Relaxed structures from a DFT study of Ga on P's site at the perfect screw dislocation in InP (F-43m)

They can include metastable forms and reference structures, such as a clean host or a free molecule. Learned potentials proposed many of the starting structures, and made any amorphous part.

The defect in the dipole's cell (GaIn288P287, charge -2), relaxed in r2SCAN:
576
Lattice="22.1075 -20.4519 2.0873 21.4886 20.4519 -2.0897 0 0 16.707" pbc="T T T"
In 31.321 10.639 -1.017
P 14.408 9.704 -0.785
P 28.893 9.853 -0.791
In 14.398 7.156 -0.699
P 26.493 6.428 -0.601
P 21.651 9.803 -0.568
In 16.809 10.588 -0.631
In 24.06 10.676 -0.612
P 16.812 13.141 -0.596
In 26.46 14.112 -0.637
P 19.254 6.372 -0.543
In 21.662 7.246 -0.523
P 24.052 13.236 -0.538
In 19.21 14.023 -0.503
In 19.284 3.82 -0.385
P 19.196 16.574 -0.338
In 21.588 17.463 -0.319
In 42.389 0.421 0.037
P 21.514 20.009 -0.015
In 6.026 0.502 0.106
In 31.276 0.523 0.274
P 26.756 -3.795 0.394
In 14.696 -3.078 0.409
P 5.92 3.041 0.415
In 29.179 -2.916 0.47
In 37.404 3.738 0.461
P 12.345 -4.049 0.737
P 35.015 2.817 0.655
In 8.328 3.854 0.676
P 31.637 -7.208 0.844
In 12.283 -6.568 0.821
P 8.332 6.419 0.779
In 32.554 7.221 0.926
P 10.754 9.779 1.012
P 32.549 9.79 1.037
In 10.75 7.218 1.127
P 9.836 -7.25 1.187
In 34.043 -6.379 1.247
In 30.143 3.953 1.321
P 30.113 6.495 1.255
In 13.181 10.582 1.257
In 27.691 10.706 1.326
P 34.007 -3.804 1.353
P 13.232 2.886 1.376
P 15.622 6.326 1.423
P 27.694 13.271 1.416
P 11.15 -0.616 1.517
In 18.03 7.198 1.53
In 25.284 7.279 1.489
P 18.025 9.753 1.471
P 25.278 9.841 1.466
In 20.431 10.63 1.523
In 15.588 13.996 1.478
P 4.945 -3.78 1.644
In 36.436 -3.041 1.648
In 7.342 -2.875 1.564
P 27.748 3.016 1.63
In 15.631 3.771 1.582
P 22.874 6.406 1.573
P 20.423 13.185 1.581
In 22.826 14.063 1.571
P 20.493 2.965 1.734
In 22.897 3.848 1.726
P 22.799 16.616 1.749
P 36.279 -0.493 2.002
In 13.458 0.379 1.999
In 27.709 0.447 1.973
P 18.193 -0.47 2.107
P 25.327 -0.415 2.058
In 20.585 0.419 2.054
In 38.701 0.377 2.103
In 2.394 0.461 2.086
P 7.243 -0.353 2.17
P 20.815 -17.482 2.412
In 23.21 -16.594 2.416
P 23.101 -3.836 2.381
In 18.279 -3.019 2.378
In 25.509 -2.951 2.432
P 15.88 -3.897 2.523
P 38.653 2.921 2.517
In 4.721 3.883 2.522
P 23.187 -14.039 2.566
In 18.325 -13.265 2.609
In 25.593 -13.168 2.642
In 20.735 -9.826 2.612
P 20.728 -7.267 2.555
In 23.136 -6.388 2.559
P 15.919 -14.141 2.719
P 18.327 -10.702 2.67
P 25.595 -10.609 2.667
P 28.01 -7.17 2.712
In 15.891 -6.453 2.665
P 30.465 -3.742 2.689
In 11.036 -3.021 2.697
In 28.004 -9.727 2.807
P 9.555 3.125 2.835
In 33.79 3.762 2.839
In 13.483 -9.862 2.891
P 13.486 -7.305 2.925
In 30.436 -6.311 2.891
P 33.78 6.34 2.964
In 9.489 0.59 3.086
In 31.268 0.601 3.167
In 31.328 10.667 3.161
P 35.294 -7.321 3.316
In 8.626 -6.332 3.319
P 11.988 6.343 3.267
P 31.348 3.144 3.407
In 11.991 3.775 3.389
In 28.902 7.297 3.38
P 14.391 9.747 3.389
P 28.902 9.86 3.392
P 8.663 -3.756 3.516
In 32.847 -3.007 3.523
In 14.4 7.19 3.478
In 16.803 10.6 3.544
In 26.457 14.105 3.533
P 19.244 6.354 3.637
P 26.493 6.438 3.572
P 21.647 9.794 3.611
In 24.055 10.669 3.566
P 16.798 13.155 3.579
P 24.052 13.227 3.638
P 37.69 -3.905 3.71
P 16.852 2.913 3.718
In 26.523 3.876 3.699
In 21.651 7.236 3.653
In 19.202 14.03 3.674
In 40.082 -3.021 3.846
In 3.706 -2.946 3.779
P 24.115 3.006 3.826
In 19.261 3.797 3.795
P 19.177 16.583 3.841
In 21.573 17.47 3.861
P 40.01 -0.472 4.125
P 29.016 -0.349 4.064
In 16.888 0.377 4.131
In 24.178 0.458 4.134
P 14.449 -0.492 4.246
P 3.548 -0.412 4.162
P 21.798 -0.444 4.151
In 35.248 0.37 4.232
In 42.394 0.417 4.169
In 5.916 0.46 4.246
P 21.483 20.017 4.162
In 21.891 -2.99 4.447
P 24.431 -17.446 4.485
In 19.568 -16.654 4.523
P 19.492 -3.877 4.474
In 19.517 -6.431 4.64
P 26.742 -3.779 4.57
In 14.631 -3.037 4.585
P 5.947 3.021 4.594
P 19.553 -14.093 4.683
P 26.806 -14.016 4.737
In 21.958 -13.212 4.66
P 21.957 -10.653 4.703
In 24.367 -9.775 4.742
P 17.113 -7.306 4.737
P 24.361 -7.217 4.668
In 29.151 -2.871 4.653
P 32.935 -0.612 4.721
In 37.419 3.763 4.659
In 14.707 -13.291 4.843
In 17.116 -9.864 4.772
In 26.775 -6.335 4.767
In 29.214 -13.161 4.922
P 14.712 -10.732 4.934
P 29.213 -10.609 4.913
P 12.191 -3.779 4.887
P 35.023 2.884 4.863
In 8.329 3.967 4.897
P 31.64 -7.244 5.028
In 12.228 -6.374 4.991
P 8.319 6.497 4.969
In 31.636 -9.798 5.146
In 32.541 7.207 5.099
P 10.756 9.787 5.192
P 32.544 9.778 5.205
In 10.758 7.23 5.302
P 9.83 -7.214 5.369
In 34.089 -6.555 5.41
P 30.114 6.44 5.441
P 34.141 -4.041 5.493
In 30.12 3.871 5.55
In 13.178 10.59 5.467
In 27.676 10.713 5.495
P 13.214 2.825 5.588
P 15.612 6.308 5.594
P 18.021 9.751 5.643
P 25.272 9.834 5.643
P 27.674 13.267 5.596
In 7.367 -2.92 5.716
P 22.868 6.406 5.748
In 18.021 7.192 5.707
In 25.276 7.273 5.665
In 20.429 10.63 5.699
In 15.581 13.989 5.669
In 22.83 14.069 5.744
P 4.954 -3.794 5.815
In 36.496 -3.08 5.821
P 27.71 3.038 5.807
In 15.616 3.745 5.769
P 20.425 13.188 5.753
P 20.493 2.963 5.905
In 22.896 3.85 5.895
P 22.81 16.624 5.916
In 9.465 0.554 6.038
In 27.811 0.492 6.129
P 18.183 -0.486 6.2
P 36.561 -0.541 6.186
P 25.398 -0.393 6.232
In 20.565 0.414 6.186
P 7.127 -0.413 6.299
In 38.891 0.389 6.279
In 2.381 0.457 6.293
In 13.353 0.343 6.433
In 18.264 -3.029 6.537
P 20.806 -17.489 6.583
In 23.202 -16.606 6.586
P 23.103 -3.829 6.563
In 25.506 -2.932 6.614
P 23.184 -14.049 6.739
P 20.729 -7.263 6.738
In 23.138 -6.384 6.74
P 15.867 -3.914 6.655
P 38.68 2.919 6.693
In 4.715 3.878 6.672
In 18.33 -13.257 6.791
In 25.59 -13.173 6.82
P 25.585 -10.618 6.842
In 20.736 -9.821 6.793
In 15.886 -6.469 6.824
P 30.414 -3.79 6.833
P 15.924 -14.123 6.912
P 18.329 -10.695 6.855
P 27.991 -7.201 6.883
In 13.477 -9.872 7.027
In 27.999 -9.756 6.98
P 13.474 -7.311 7.02
P 32.925 -0.6 6.996
P 9.545 2.988 6.966
In 30.412 -6.343 7.061
In 11.041 -3.129 7.129
In 33.721 3.762 7.057
P 33.762 6.34 7.144
In 31.321 10.643 7.337
P 11.972 6.339 7.441
In 8.605 -6.351 7.512
In 32.85 -3.121 7.471
In 11.943 3.776 7.542
In 28.883 7.324 7.523
P 35.281 -7.316 7.56
P 11.15 -0.613 7.611
P 31.319 2.983 7.593
P 14.402 9.715 7.563
P 28.888 9.873 7.556
P 8.613 -3.791 7.732
P 26.487 6.435 7.747
In 14.396 7.164 7.652
In 16.806 10.593 7.723
In 24.06 10.677 7.745
In 26.46 14.112 7.72
P 19.254 6.372 7.814
In 21.662 7.246 7.835
P 21.651 9.804 7.789
P 16.804 13.145 7.759
P 24.051 13.236 7.819
In 19.204 14.025 7.85
P 37.676 -3.917 7.925
In 3.72 -2.934 7.948
P 16.887 2.929 7.9
In 26.504 3.873 7.9
In 40.065 -3.027 8.038
P 24.096 3.003 8.001
In 19.285 3.82 7.971
P 19.189 16.576 8.015
In 21.582 17.463 8.033
In 35.144 0.319 8.17
P 3.63 -0.395 8.34
P 21.746 -0.441 8.314
P 28.911 -0.43 8.262
In 17.1 0.401 8.305
In 24.139 0.45 8.268
P 21.507 20.009 8.332
P 14.768 -0.536 8.398
P 40.024 -0.485 8.363
In 42.391 0.415 8.373
In 6.027 0.501 8.46
P 19.47 -3.871 8.648
In 21.874 -2.986 8.622
In 31.255 0.559 8.629
P 24.422 -17.446 8.661
In 19.583 -16.643 8.704
P 26.722 -3.808 8.737
In 21.962 -13.214 8.835
P 24.352 -7.231 8.844
In 19.503 -6.427 8.816
In 14.698 -3.077 8.763
P 5.921 3.039 8.769
In 37.391 3.73 8.824
P 19.559 -14.088 8.86
P 26.807 -14.018 8.913
P 21.955 -10.658 8.879
In 24.364 -9.785 8.92
P 17.095 -7.297 8.917
In 26.764 -6.356 8.943
In 29.141 -2.944 8.85
In 14.689 -13.273 9.028
In 17.1 -9.859 8.952
P 34.995 2.816 9.011
In 8.328 3.853 9.03
In 29.209 -13.144 9.131
P 14.685 -10.702 9.111
P 29.214 -10.594 9.102
P 12.346 -4.047 9.091
P 8.332 6.417 9.133
P 31.633 -7.227 9.201
In 12.284 -6.566 9.175
In 31.643 -9.783 9.327
In 32.554 7.222 9.286
P 10.753 9.778 9.369
P 32.55 9.792 9.389
P 9.837 -7.246 9.541
In 10.749 7.219 9.482
In 34.032 -6.371 9.59
In 30.108 4 9.638
P 30.1 6.534 9.59
In 13.177 10.595 9.608
P 33.982 -3.811 9.699
P 13.232 2.888 9.731
In 27.692 10.706 9.685
P 15.62 6.332 9.775
In 25.287 7.28 9.846
P 18.021 9.758 9.826
P 25.28 9.841 9.821
P 27.695 13.27 9.772
In 15.573 14.014 9.829
In 7.342 -2.875 9.919
P 11.15 -0.614 9.873
In 15.631 3.776 9.936
P 22.877 6.404 9.928
In 18.029 7.202 9.885
In 20.428 10.634 9.879
P 20.417 13.189 9.936
In 22.821 14.065 9.926
P 4.945 -3.781 10
In 36.415 -3.032 9.989
P 27.732 3.018 9.968
P 20.496 2.963 10.09
In 22.9 3.846 10.083
P 22.792 16.618 10.104
P 36.317 -0.494 10.313
In 27.673 0.444 10.291
P 25.295 -0.424 10.39
In 13.459 0.381 10.354
In 20.59 0.418 10.41
In 38.715 0.379 10.434
In 2.389 0.458 10.438
P 18.196 -0.471 10.462
P 7.241 -0.353 10.526
P 23.092 -3.841 10.734
In 18.281 -3.02 10.734
P 20.81 -17.489 10.765
In 23.205 -16.601 10.769
In 25.501 -2.956 10.787
P 23.18 -14.048 10.918
P 20.722 -7.272 10.908
In 23.13 -6.393 10.914
P 15.881 -3.896 10.877
P 38.65 2.922 10.873
In 4.719 3.88 10.875
In 18.319 -13.271 10.966
In 25.585 -13.18 10.995
P 18.323 -10.707 11.024
P 25.581 -10.624 11.019
In 20.73 -9.83 10.967
In 15.892 -6.452 11.019
P 30.441 -3.791 10.983
P 15.912 -14.147 11.076
P 27.985 -7.2 11.063
In 11.037 -3.02 11.051
In 13.484 -9.861 11.245
In 27.989 -9.747 11.161
In 30.403 -6.326 11.233
P 9.555 3.125 11.19
In 33.776 3.744 11.239
P 13.488 -7.304 11.277
P 33.782 6.334 11.316
In 9.488 0.591 11.441
In 31.331 10.664 11.516
In 31.262 0.655 11.568
P 11.987 6.346 11.623
P 35.284 -7.312 11.666
In 8.627 -6.332 11.674
P 31.302 3.208 11.704
In 11.99 3.777 11.743
In 28.911 7.29 11.745
P 14.386 9.755 11.743
P 28.906 9.854 11.75
In 32.819 -2.862 11.839
In 14.398 7.197 11.83
P 8.664 -3.756 11.871
P 26.499 6.435 11.927
In 16.797 10.611 11.897
In 24.056 10.667 11.922
P 16.789 13.166 11.931
In 26.457 14.102 11.89
P 19.245 6.354 11.99
In 21.654 7.235 12.009
P 21.647 9.793 11.964
P 24.051 13.226 11.992
In 19.193 14.039 12.028
P 37.674 -3.89 12.061
In 3.701 -2.947 12.134
P 16.855 2.914 12.072
In 26.533 3.872 12.053
In 40.064 -3.013 12.196
P 24.123 3.002 12.182
In 19.265 3.797 12.151
P 19.167 16.593 12.194
In 21.564 17.474 12.216
P 28.954 -0.343 12.369
P 40.009 -0.465 12.474
P 3.54 -0.413 12.518
P 21.804 -0.444 12.508
In 16.893 0.378 12.486
In 42.39 0.418 12.52
In 24.188 0.453 12.487
P 21.471 20.022 12.522
P 14.453 -0.491 12.6
In 35.196 0.299 12.56
In 5.91 0.459 12.601
P 24.429 -17.448 12.837
P 19.496 -3.876 12.83
In 21.896 -2.99 12.805
In 19.561 -16.654 12.876
P 26.75 -3.781 12.916
In 14.633 -3.036 12.939
In 29.169 -2.862 12.941
P 5.946 3.021 12.948
P 19.554 -14.092 13.037
In 21.957 -13.213 13.013
P 24.357 -7.22 13.021
In 19.519 -6.43 12.995
In 37.417 3.787 13.018
P 26.805 -14.018 13.09
P 21.955 -10.653 13.057
In 17.117 -9.862 13.127
In 24.365 -9.777 13.094
P 17.115 -7.304 13.091
In 26.77 -6.334 13.115
Ga 32.866 -0.556 13.102
In 14.705 -13.289 13.203
P 12.192 -3.779 13.241
P 35.057 2.882 13.229
In 29.213 -13.163 13.275
P 14.713 -10.729 13.287
P 29.213 -10.612 13.265
In 12.23 -6.375 13.345
In 8.328 3.967 13.252
P 8.318 6.498 13.324
P 31.646 -7.237 13.37
In 31.634 -9.785 13.499
In 32.549 7.2 13.452
P 10.755 9.793 13.546
P 32.546 9.774 13.559
P 9.832 -7.216 13.723
In 10.756 7.236 13.657
In 34.101 -6.537 13.781
P 34.156 -4.046 13.823
P 30.125 6.422 13.804
In 13.181 10.585 13.832
P 13.214 2.825 13.941
In 30.139 3.843 13.909
P 15.611 6.309 13.945
In 27.681 10.703 13.855
In 25.284 7.267 14.022
P 18.02 9.753 13.992
P 25.274 9.83 13.997
In 20.427 10.632 14.05
P 27.676 13.26 13.951
In 15.58 13.997 14.029
In 7.365 -2.921 14.069
In 15.616 3.746 14.12
P 22.873 6.403 14.102
In 18.02 7.194 14.058
P 20.423 13.19 14.102
In 22.829 14.07 14.096
P 4.953 -3.796 14.169
In 36.476 -3.06 14.185
P 27.72 3.036 14.164
P 20.5 2.963 14.261
In 22.905 3.846 14.251
P 22.808 16.626 14.267
In 9.462 0.553 14.392
P 36.595 -0.522 14.544
In 20.576 0.414 14.545
In 27.812 0.486 14.457
P 18.192 -0.484 14.556
P 25.404 -0.395 14.596
In 38.903 0.392 14.646
P 7.125 -0.414 14.652
In 2.372 0.459 14.65
In 13.353 0.343 14.786
P 20.807 -17.486 14.934
In 23.202 -16.603 14.938
P 23.118 -3.825 14.922
In 18.267 -3.028 14.892
P 15.87 -3.912 15.009
In 25.528 -2.935 14.965
P 38.693 2.929 15.043
In 4.715 3.882 15.025
P 23.186 -14.047 15.092
In 18.34 -13.24 15.145
In 20.743 -9.812 15.148
P 20.735 -7.255 15.093
In 23.144 -6.379 15.094
In 25.592 -13.17 15.172
P 18.337 -10.681 15.209
P 25.588 -10.615 15.194
P 27.997 -7.196 15.231
In 15.888 -6.468 15.178
P 30.428 -3.777 15.164
P 15.94 -14.099 15.267
In 28.001 -9.75 15.329
P 9.543 2.987 15.32
In 13.478 -9.871 15.381
P 13.475 -7.31 15.374
In 30.417 -6.327 15.394
In 33.761 3.754 15.384
In 11.041 -3.13 15.482
P 32.967 -0.609 15.5
P 33.766 6.337 15.502
In 32.876 -3.118 15.8
P 11.972 6.338 15.793
P 35.288 -7.326 15.931
In 8.605 -6.354 15.865
In 11.941 3.775 15.894
In 28.897 7.298 15.889
P 11.149 -0.614 15.963
P 31.354 2.966 15.971
P 8.613 -3.794 16.084
P 37.681 -3.908 16.284
In 3.718 -2.933 16.301
P 16.887 2.928 16.251
In 26.52 3.866 16.259
In 40.066 -3.02 16.399
P 24.108 3.002 16.361
In 35.157 0.306 16.524
P 28.921 -0.407 16.629
In 24.159 0.451 16.636
P 14.767 -0.537 16.75
P 40.02 -0.478 16.745
P 3.628 -0.393 16.692
P 21.761 -0.437 16.676
In 17.099 0.401 16.656
P 24.421 -17.443 17.014
P 19.476 -3.866 17.003
In 21.881 -2.983 16.975
In 19.589 -16.634 17.056
P 19.569 -14.078 17.212
In 21.971 -13.206 17.188
P 21.965 -10.649 17.233
P 24.366 -7.221 17.199
In 19.506 -6.423 17.171
P 26.809 -14.013 17.267
In 17.103 -9.854 17.306
In 24.373 -9.775 17.273
P 17.097 -7.292 17.272
In 26.78 -6.346 17.292
In 14.691 -13.268 17.378
In 29.211 -13.137 17.484
P 14.687 -10.697 17.466
P 29.218 -10.585 17.454
In 31.646 -9.77 17.679
